Relaxed surfaces of Ca2MnZn2As2O2 (I4/mmm)

Miller indices refer to the conventional cell with roughly a = 4.1 Å, c = 17.6 Å. A slab's termination, or an adsorbate's site, needn't be the most stable one. Unless it was free, the lattice is the bulk crystal's, which may come from another functional.

A (001) slab (8 As, 8 Ca, 4 Mn, 8 O and 8 Zn atoms, net moment 0.5 μB), relaxed in r2SCAN with the first 20 atoms held:
36
Lattice="4.0525 0 0 0 8.1049 0 0 0 32.99" pbc="T T F"
As 2.026 2.026 11.977
As 2.026 6.079 11.977
Zn 2.026 0 13.515
Zn 0 2.026 13.515
Zn 2.026 4.052 13.515
Zn 0 6.079 13.515
As 0 0 15.053
As 0 4.052 15.053
Ca 2.026 2.026 16.495
Ca 2.026 6.079 16.495
Mn 0 0 18.007
O 2.026 0 18.007
O 0 2.026 18.007
Mn 0 4.052 18.007
O 2.026 4.052 18.007
O 0 6.079 18.007
Ca 2.026 2.026 19.52
Ca 2.026 6.079 19.52
As 0 0 20.962
As 0 4.052 20.962
Ca 0 0 7.645
O 2.026 0 8.745
Mn 2.026 2.056 9.011
Mn 2.026 6.049 9.011
O 0 1.843 9.092
O 0 6.262 9.092
O 2.026 4.052 9.153
Ca 0 4.052 10.124
Ca 0 0 10.614
Zn 2.026 4.052 22.444
Zn 0 1.98 22.525
Zn 0 6.125 22.525
Zn 2.026 0 22.635
As 2.026 2.047 24.08
As 2.026 6.058 24.08
Ca 0 4.052 24.809

A (001) slab (4 As, 4 Ca, 2 Mn, 4 O and 4 Zn atoms, net moment 0.6 μB), relaxed in r2SCAN with the first 9 atoms held:
18
Lattice="4.0525 0 0 0 4.0525 0 0 0 31.5482" pbc="T T F"
As 2.026 2.026 11.977
Zn 2.026 0 13.515
Zn 0 2.026 13.515
As 0 0 15.053
Ca 2.026 2.026 16.495
Mn 0 0 18.007
O 2.026 0 18.007
O 0 2.026 18.007
Ca 2.026 2.026 19.52
Ca 0 0 7.537
Mn 2.026 2.026 8.927
O 2.026 0 8.971
O 0 2.026 8.971
Ca 0 0 10.547
As 0 0 20.798
Zn 2.026 0 22.479
Zn 0 2.026 22.479
As 2.026 2.026 23.952

A (103) slab (16 As, 16 Ca, 8 Mn, 16 O and 16 Zn atoms), relaxed in r2SCAN:
72
Lattice="4.0525 0 0 0 21.6961 0 0 0 28.4459" pbc="T T F"
O 0 5.962 7.706
Mn 2.026 6.311 7.681
Zn 2.026 11.17 8.26
Zn 0 0.264 8.647
Ca 0 3.848 8.623
Ca 2.026 14.482 8.62
As 2.026 8.71 9.006
As 2.026 1.546 9.069
As 0 12.352 9.135
O 0 15.863 9.106
As 0 19.533 9.1
O 2.026 5.084 9.329
Zn 0 9.927 9.848
Ca 2.026 17.26 10.008
Zn 2.026 20.747 10.001
Ca 0 6.474 10.055
Mn 0 14.927 10.872
O 2.026 14.891 10.899
O 0 3.962 11.009
Mn 2.026 4.065 11.03
Zn 2.026 8.884 11.551
Zn 0 19.774 11.642
Ca 2.026 12.455 11.666
Ca 0 1.644 11.771
As 2.026 6.48 12.529
As 0 10.139 12.492
O 0 13.774 12.519
As 0 17.351 12.498
O 2.026 2.891 12.631
As 2.026 21.027 12.6
Zn 0 7.77 13.368
Ca 2.026 14.991 13.381
Zn 2.026 18.625 13.38
Ca 0 4.148 13.502
Mn 0 12.619 14.159
O 2.026 12.606 14.159
O 0 1.774 14.286
Mn 2.026 1.761 14.287
Ca 2.026 10.232 14.944
Zn 2.026 6.608 15.078
Zn 0 17.45 15.066
Ca 0 21.086 15.067
O 0 11.488 15.813
As 0 15.048 15.844
O 2.026 0.602 15.924
As 0 7.9 15.915
As 2.026 18.724 15.945
As 2.026 4.241 15.951
Ca 2.026 12.735 16.676
Ca 0 1.928 16.782
Zn 2.026 16.302 16.803
Zn 0 5.493 16.897
Mn 0 10.313 17.414
O 2.026 10.417 17.435
O 0 21.183 17.546
Mn 2.026 21.154 17.575
Ca 2.026 7.902 18.391
Zn 0 15.329 18.444
Ca 0 18.821 18.439
Zn 2.026 4.448 18.604
O 0 9.294 19.115
As 2.026 2.024 19.296
As 2.026 16.543 19.344
O 2.026 20.214 19.338
As 0 5.666 19.44
As 0 12.833 19.374
Ca 2.026 10.529 19.821
Zn 2.026 14.115 19.798
Ca 0 21.599 19.827
Zn 0 3.202 20.205
O 2.026 8.414 20.737
Mn 0 8.065 20.762

A (107) slab (20 As, 20 Ca, 10 Mn, 20 O and 20 Zn atoms), relaxed in r2SCAN:
90
Lattice="4.0525 0 0 0 33.58 0 0 0 25.8631" pbc="T T F"
Mn 2.026 3.204 7.572
O 0 3.515 7.597
As 0 24.991 7.68
As 2.026 8.075 7.835
Ca 0 5.69 7.997
Ca 2.026 22.837 7.999
Zn 0 27.435 8.068
Zn 2.026 10.502 8.337
O 2.026 1.556 8.652
O 0 17.964 8.892
Zn 2.026 25.823 9.001
As 2.026 28.418 9.002
Zn 0 8.857 9.141
As 0 11.491 9.266
Ca 2.026 18.585 9.442
Ca 0 2.028 9.517
Ca 0 30.734 9.532
Mn 2.026 33.333 9.575
O 0 33.105 9.68
Ca 2.026 13.8 9.793
Mn 0 16.36 9.838
As 0 21.475 9.768
O 2.026 16.19 9.935
As 2.026 4.761 10.079
Zn 0 24.07 10.132
Zn 2.026 7.304 10.29
O 2.026 31.513 10.618
O 0 14.637 10.828
Zn 2.026 22.228 11.155
Zn 0 5.545 11.394
As 2.026 24.864 11.415
Ca 0 27.387 11.5
As 0 8.089 11.645
O 0 29.844 11.733
Ca 2.026 10.51 11.76
Mn 2.026 29.889 11.768
O 2.026 12.957 12.002
Ca 0 32.451 11.966
As 2.026 1.276 12.107
Mn 0 13.036 12.07
Ca 2.026 15.623 12.206
Zn 0 20.554 12.236
As 0 18.022 12.321
Zn 2.026 3.795 12.427
O 2.026 28.163 12.754
O 0 11.296 13.103
Zn 0 2.084 13.429
As 2.026 21.436 13.538
Zn 2.026 18.905 13.623
As 0 4.603 13.75
Ca 0 23.836 13.652
Mn 2.026 26.424 13.788
Ca 2.026 7.009 13.89
O 0 26.502 13.855
Mn 0 9.571 14.089
O 2.026 9.615 14.124
Ca 0 28.95 14.097
As 2.026 31.37 14.212
Ca 2.026 12.072 14.358
As 0 14.595 14.443
Zn 2.026 0.334 14.463
Zn 0 17.231 14.704
O 2.026 24.823 15.03
O 0 7.946 15.238
Zn 0 32.155 15.567
Zn 2.026 15.389 15.727
As 0 1.118 15.777
O 0 23.27 15.923
Mn 2.026 23.099 16.02
As 2.026 17.983 16.091
Ca 0 25.659 16.065
O 2.026 6.354 16.176
Ca 2.026 3.851 16.339
Mn 0 6.126 16.282
Ca 2.026 8.725 16.325
Ca 0 20.875 16.417
As 2.026 27.968 16.591
Zn 2.026 30.602 16.716
As 0 11.041 16.855
Zn 0 13.636 16.857
O 2.026 21.496 16.967
O 0 4.324 17.204
Zn 0 28.958 17.52
Zn 2.026 12.024 17.79
Ca 2.026 0.19 17.86
Ca 0 16.622 17.861
As 0 31.385 18.022
As 2.026 14.468 18.178
O 2.026 2.365 18.26
Mn 0 2.676 18.285

A (105) slab (16 As, 16 Ca, 8 Mn, 16 O and 16 Zn atoms), relaxed in r2SCAN with the first 30 atoms held:
72
Lattice="4.0525 0 0 0 27.0828 0 0 0 25.1033" pbc="T T F"
Zn 0 4.497 10.871
Zn 2.026 18.038 10.871
As 0 1.96 11.065
As 2.026 15.502 11.065
Ca 0 13.029 11.33
Ca 2.026 26.57 11.33
O 0 10.51 11.543
Mn 2.026 10.51 11.543
Mn 0 24.051 11.543
O 2.026 24.051 11.543
Ca 0 7.99 11.756
Ca 2.026 21.531 11.756
As 2.026 5.517 12.022
As 0 19.059 12.022
Zn 2.026 2.981 12.216
Zn 0 16.522 12.216
O 2.026 8.994 12.888
O 0 22.535 12.888
Zn 0 1.465 13.56
Zn 2.026 15.006 13.56
As 2.026 12.47 13.754
As 0 26.011 13.754
Ca 0 9.997 14.019
Ca 2.026 23.539 14.019
O 0 7.478 14.232
Mn 2.026 7.478 14.232
Mn 0 21.019 14.232
O 2.026 21.019 14.232
Ca 0 4.958 14.445
Ca 2.026 18.5 14.445
O 0 1.406 7.733
O 2.026 14.948 7.733
Ca 2.026 2.171 8.139
Ca 0 15.713 8.139
As 0 4.944 8.329
As 2.026 18.486 8.329
Zn 0 7.405 8.491
Zn 2.026 20.947 8.491
Mn 2.026 13.518 8.901
Mn 0 27.06 8.901
O 0 13.337 9
O 2.026 26.879 9
As 2.026 8.602 9.189
Ca 0 10.934 9.192
As 0 22.143 9.189
Ca 2.026 24.475 9.192
Zn 2.026 5.843 9.412
Zn 0 19.385 9.412
O 2.026 11.963 10.139
O 0 25.505 10.139
As 2.026 2.506 14.762
As 0 16.048 14.762
Zn 0 13.461 14.962
Zn 2.026 27.002 14.962
O 2.026 6.083 15.771
O 0 19.625 15.771
Zn 2.026 12.143 16.344
Zn 0 25.684 16.344
Ca 0 7.107 16.593
Ca 2.026 20.649 16.593
As 2.026 9.465 16.651
As 0 23.007 16.651
O 0 4.387 16.803
Mn 2.026 4.405 16.846
Mn 0 17.947 16.846
O 2.026 17.928 16.803
Ca 0 2.007 17.01
Ca 2.026 15.549 17.01
Zn 0 10.636 17.361
Zn 2.026 24.178 17.361
As 0 13.121 17.498
As 2.026 26.662 17.498
